Relaxed structures: LiAgAl2Se4

In LiAgAl2Se4, a fraction x of the Al atoms was replaced by Sc. Every composition used one cell of 8 atoms with 2 of these sites, and the atoms and the lattice relaxed.

LiAgAl2Se4 (I-4), relaxed in PBEsol (VASP):
{"group": "I-4", "cell": {"a": 5.878, "c": 10.865}, "sites": [["Ag", "2d", 0, 0.5, 0.75], ["Al", "2b", 0, 0, 0.5], ["Al", "2c", 0, 0.5, 0.25], ["Li", "2a", 0, 0, 0], ["Se", "8g", 0.225, 0.2561, 0.3786]]}

LiAgAl2Se4 (I-4), relaxed in BEEF-vdW (VASP):
{"group": "I-4", "cell": {"a": 6.008, "c": 10.981}, "sites": [["Ag", "2d", 0, 0.5, 0.75], ["Al", "2b", 0, 0, 0.5], ["Al", "2c", 0, 0.5, 0.25], ["Li", "2a", 0, 0, 0], ["Se", "8g", 0.2193, 0.2597, 0.3804]]}

LiAgAl2Se4 (I-4), relaxed in r2SCANh (VASP):
{"group": "I-4", "cell": {"a": 5.928, "c": 10.811}, "sites": [["Ag", "2d", 0, 0.5, 0.75], ["Al", "2b", 0, 0, 0.5], ["Al", "2c", 0, 0.5, 0.25], ["Li", "2a", 0, 0, 0], ["Se", "8g", 0.2185, 0.2572, 0.3791]]}

LiAgAl2Se4 (I-4), relaxed in vdW-DF-cx (SIESTA):
{"group": "I-4", "cell": {"a": 5.969, "c": 10.854}, "sites": [["Ag", "2d", 0, 0.5, 0.75], ["Al", "2b", 0, 0, 0.5], ["Al", "2c", 0, 0.5, 0.25], ["Li", "2a", 0, 0, 0], ["Se", "8g", 0.223, 0.2577, 0.3795]]}

LiAgScAlSe4 (I-4), relaxed in BEEF-vdW (VASP):
{"group": "I-4", "cell": {"a": 6.064, "c": 11.431}, "sites": [["Ag", "2d", 0, 0.5, 0.75], ["Al", "2c", 0, 0.5, 0.25], ["Li", "2a", 0, 0, 0], ["Sc", "2b", 0, 0, 0.5], ["Se", "8g", 0.2256, 0.7295, 0.1247]]}

LiAgScAlSe4 (I-4), relaxed in r2SCAN (GPAW):
{"group": "I-4", "cell": {"a": 5.983, "c": 11.367}, "sites": [["Ag", "2d", 0, 0.5, 0.75], ["Al", "2c", 0, 0.5, 0.25], ["Li", "2a", 0, 0, 0], ["Sc", "2b", 0, 0, 0.5], ["Se", "8g", 0.2285, 0.7301, 0.1266]]}

LiAgScAlSe4 (I-4), relaxed in r2SCANh (VASP):
{"group": "I-4", "cell": {"a": 5.973, "c": 11.343}, "sites": [["Ag", "2d", 0, 0.5, 0.75], ["Al", "2c", 0, 0.5, 0.25], ["Li", "2a", 0, 0, 0], ["Sc", "2b", 0, 0, 0.5], ["Se", "8g", 0.2272, 0.7305, 0.1266]]}

LiAgScAlSe4 (I-4), relaxed in HSE06 (VASP):
{"group": "I-4", "cell": {"a": 5.989, "c": 11.367}, "sites": [["Ag", "2d", 0, 0.5, 0.75], ["Al", "2c", 0, 0.5, 0.25], ["Li", "2a", 0, 0, 0], ["Sc", "2b", 0, 0, 0.5], ["Se", "8g", 0.2273, 0.7298, 0.1264]]}

LiAgScAlSe4 (I-4), relaxed in vdW-DF-cx (SIESTA):
{"group": "I-4", "cell": {"a": 5.993, "c": 11.288}, "sites": [["Ag", "2d", 0, 0.5, 0.75], ["Al", "2c", 0, 0.5, 0.25], ["Li", "2a", 0, 0, 0], ["Sc", "2b", 0, 0, 0.5], ["Se", "8g", 0.2295, 0.7328, 0.1251]]}

LiAgSc2Se4 (I-4), relaxed in PBEsol (VASP):
{"group": "I-4", "cell": {"a": 5.933, "c": 11.882}, "sites": [["Ag", "2d", 0, 0.5, 0.75], ["Li", "2a", 0, 0, 0], ["Sc", "2b", 0, 0, 0.5], ["Sc", "2c", 0, 0.5, 0.25], ["Se", "8g", 0.2444, 0.7454, 0.1222]]}

LiAgSc2Se4 (I-4), relaxed in BEEF-vdW (VASP):
{"group": "I-4", "cell": {"a": 6.087, "c": 12.054}, "sites": [["Ag", "2d", 0, 0.5, 0.75], ["Li", "2a", 0, 0, 0], ["Sc", "2b", 0, 0, 0.5], ["Sc", "2c", 0, 0.5, 0.25], ["Se", "8g", 0.2392, 0.2601, 0.38]]}

LiAgSc2Se4 (I-4), relaxed in r2SCANh (VASP):
{"group": "I-4", "cell": {"a": 6.003, "c": 11.965}, "sites": [["Ag", "2d", 0, 0.5, 0.75], ["Li", "2a", 0, 0, 0], ["Sc", "2b", 0, 0, 0.5], ["Sc", "2c", 0, 0.5, 0.25], ["Se", "8g", 0.2414, 0.2573, 0.3786]]}
